Relaxed point defects in ZnGeP2 (I-42d)

Each is one defect in a periodic cell, named by the atoms that it adds and removes. Nearby atoms may have rearranged, and its site needn't be the most stable one. Unless it was free, the lattice is the bulk crystal's, which may come from another functional.

In in place of one Zn atom (Ge12InP24Zn11, charge +1), relaxed in r2SCAN:
48
Lattice="2.7233 -8.1698 -5.3642 2.7233 8.1698 -5.3642 8.1698 -2.7233 5.3642" pbc="T T T"
In 5.446 -0.002 -10.722
Zn 5.466 -2.754 -8.022
Ge 8.2 -0.022 -8.013
Zn 5.42 2.754 -8.013
P 4.078 -4.106 -6.692
P 6.805 -1.344 -6.705
P 4.084 1.34 -6.7
Ge 5.484 -5.417 -5.386
Zn 2.726 -2.71 -5.361
Zn 8.172 -2.716 -5.363
Ge 5.449 -0.001 -5.369
Ge 10.865 0.024 -5.352
Zn 2.724 2.724 -5.367
Zn 8.167 2.721 -5.363
Ge 5.467 5.414 -5.354
P 6.796 -4.066 -4.021
P 4.117 -1.362 -4.031
P 9.547 -1.36 -4.024
P 6.784 1.363 -4.03
P 4.102 4.076 -4.024
P 4.195 -6.719 -3.934
P 12.135 -4.174 -3.939
Zn 8.169 -5.437 -2.69
Ge 5.45 -2.718 -2.682
Zn 2.752 0.027 -2.724
Zn 8.16 0.001 -2.694
Ge 5.448 2.716 -2.691
Ge 10.864 2.69 -2.715
Zn 8.132 5.417 -2.723
Ge 10.856 -2.706 -2.647
P 9.442 -9.436 -1.435
P 1.442 -1.464 -1.434
P 6.811 -6.812 -1.335
P 4.097 -4.067 -1.338
P 9.515 -4.069 -1.329
P 6.808 -1.377 -1.344
P 4.088 1.38 -1.347
P 9.524 1.368 -1.345
P 6.794 4.069 -1.346
Ge 8.157 -2.722 -0.008
Zn 5.447 -0.005 -0.012
Ge 8.127 2.692 -0.036
P 9.514 -6.809 1.33
P 6.825 -4.086 1.333
P 4.058 -1.354 1.325
P 9.505 -1.362 1.328
P 6.809 1.359 1.334
Ge 8.192 0.025 2.645

In in place of one Zn atom (Ge12InP24Zn11, charge -1), loosely relaxed in r2SCAN:
48
Lattice="2.7233 -8.1698 -5.3642 2.7233 8.1698 -5.3642 8.1698 -2.7233 5.3642" pbc="T T T"
Zn 5.468 -2.725 -8.069
Ge 8.213 -0.039 -8.035
P 4.156 -4.138 -6.748
P 6.783 -1.318 -6.712
P 4.064 1.389 -6.725
Zn 2.843 -2.666 -5.505
Ge 5.483 -5.441 -5.358
Zn 8.158 -2.682 -5.36
Ge 5.462 0.076 -5.376
Ge 5.461 5.399 -5.389
Zn 8.16 2.746 -5.321
P 4.133 -1.317 -4.063
P 4.072 4.084 -4.065
P 4.158 -6.817 -3.983
P 6.797 -4.055 -3.993
P 9.531 -1.298 -4.016
P 6.79 1.406 -3.98
P 12.05 -4.197 -3.948
Zn 2.743 -5.443 -2.702
Ge 5.447 -2.678 -2.695
Ge 10.85 -2.672 -2.691
Zn 2.757 0.056 -2.72
Ge 5.414 2.76 -2.672
Zn 8.173 5.315 -2.7
Zn 8.208 0.08 -2.61
Zn 8.077 -5.396 -2.527
P 1.463 -1.489 -1.499
P 9.45 -9.489 -1.435
P 4.118 -4.069 -1.359
P 6.754 -6.848 -1.263
P 9.524 -4.009 -1.323
P 6.821 -1.351 -1.331
P 4.106 1.379 -1.324
P 9.51 1.545 -1.324
P 6.765 4.065 -1.294
Zn 10.823 0.061 -0.083
In 10.837 5.307 -0.053
Ge 8.211 -8.148 0.001
Ge 8.167 -2.703 0.031
Zn 5.434 -0.031 0.039
Ge 7.954 2.56 0.075
P 9.736 -6.83 1.145
P 6.908 -4.126 1.345
P 4.066 -1.434 1.339
P 9.526 -1.323 1.328
P 6.601 1.315 1.559
Ge 8.276 -5.632 2.544
Ge 8.156 0.015 2.669
